Relaxed structures: Mo(110) on ZrO2(101) (tetragonal zirconia structure)

The metal film is strained to fit the substrate, and the learned potential PET-MAD placed it. DFT then relaxed the substrate's upper half and the film's two nearest planes, with the rest of the film rigid.

The substrate's slab alone (36 O and 18 Zr atoms), relaxed in r2SCAN+rVV10:
54
Lattice="-6.3211 3.5935 0 -6.3211 -7.187 0 0 0 27.3062" pbc="T T F"
O -7.342 -5.202 5.5
O -7.342 -1.609 5.5
O -7.342 1.985 5.5
O -10.836 -3.549 5.751
O -4.515 -3.549 5.751
O -4.515 0.044 5.751
Zr -5.489 -5.314 6.36
Zr -5.489 -1.721 6.36
Zr -5.489 1.873 6.36
Zr -8.568 -3.667 6.455
Zr -8.568 -0.074 6.455
Zr -2.247 -0.074 6.455
O -9.403 -5.397 7.049
O -9.403 -1.803 7.049
O -3.082 -1.803 7.049
O -6.687 -3.484 7.276
O -6.687 0.109 7.276
O -0.366 0.109 7.276
O -5.256 -5.293 8.438
O -5.256 -1.699 8.438
O -5.256 1.894 8.438
O -8.82 -3.593 8.737
O -8.82 0 8.737
O -2.499 0 8.737
Zr -6.514 -3.594 9.327
Zr -9.674 -1.797 9.327
Zr -3.353 -1.797 9.327
Zr -6.514 0 9.327
Zr -0.193 0 9.327
Zr -3.353 1.797 9.327
O -7.405 -5.387 9.935
O -7.405 -1.793 9.935
O -7.405 1.8 9.935
O -10.94 -3.496 10.213
O -4.619 -3.496 10.213
O -4.619 0.098 10.213
O -9.519 -5.284 11.379
O -9.519 -1.69 11.379
O -3.198 -1.69 11.379
O -6.782 -3.594 11.605
O -6.782 -0.001 11.605
O -0.461 -0.001 11.605
Zr -7.636 -5.45 12.194
Zr -7.636 -1.856 12.194
Zr -7.636 1.737 12.194
Zr -10.716 -3.528 12.296
Zr -4.395 -3.528 12.296
Zr -4.395 0.065 12.296
O -5.363 -5.35 12.909
O -5.363 -1.756 12.909
O -5.363 1.837 12.909
O -8.853 -3.426 13.143
O -8.853 0.167 13.143
O -2.532 0.167 13.143

The strained film alone (40 Mo atoms), relaxed in r2SCAN+rVV10:
40
Lattice="-6.3211 3.5935 0 -6.3211 -7.187 0 0 0 27.3062" pbc="T T F"
Mo -6.815 -5.618 15.422
Mo -9.343 -5.259 15.422
Mo -5.551 -3.103 15.422
Mo -8.079 -2.743 15.422
Mo -10.607 -2.384 15.422
Mo -1.758 -0.947 15.422
Mo -4.286 -0.587 15.422
Mo -6.815 -0.228 15.422
Mo -9.343 0.131 15.422
Mo -5.551 2.288 15.422
Mo -4.915 -4.542 17.587
Mo -7.444 -4.183 17.587
Mo -9.972 -3.824 17.587
Mo -12.501 -3.464 17.587
Mo -3.651 -2.027 17.587
Mo -6.18 -1.667 17.587
Mo -8.708 -1.308 17.587
Mo -2.387 0.489 17.587
Mo -4.915 0.848 17.587
Mo -7.444 1.207 17.587
Mo -6.814 -5.622 19.846
Mo -9.343 -5.263 19.846
Mo -5.55 -3.107 19.846
Mo -8.079 -2.747 19.846
Mo -10.607 -2.388 19.846
Mo -1.758 -0.95 19.846
Mo -4.286 -0.591 19.846
Mo -6.814 -0.232 19.846
Mo -9.343 0.128 19.846
Mo -5.55 2.284 19.846
Mo -4.918 -4.544 22.068
Mo -7.447 -4.185 22.068
Mo -9.975 -3.825 22.068
Mo -12.503 -3.466 22.068
Mo -3.654 -2.028 22.068
Mo -6.182 -1.669 22.068
Mo -8.711 -1.31 22.068
Mo -2.39 0.487 22.068
Mo -4.918 0.846 22.068
Mo -7.447 1.206 22.068
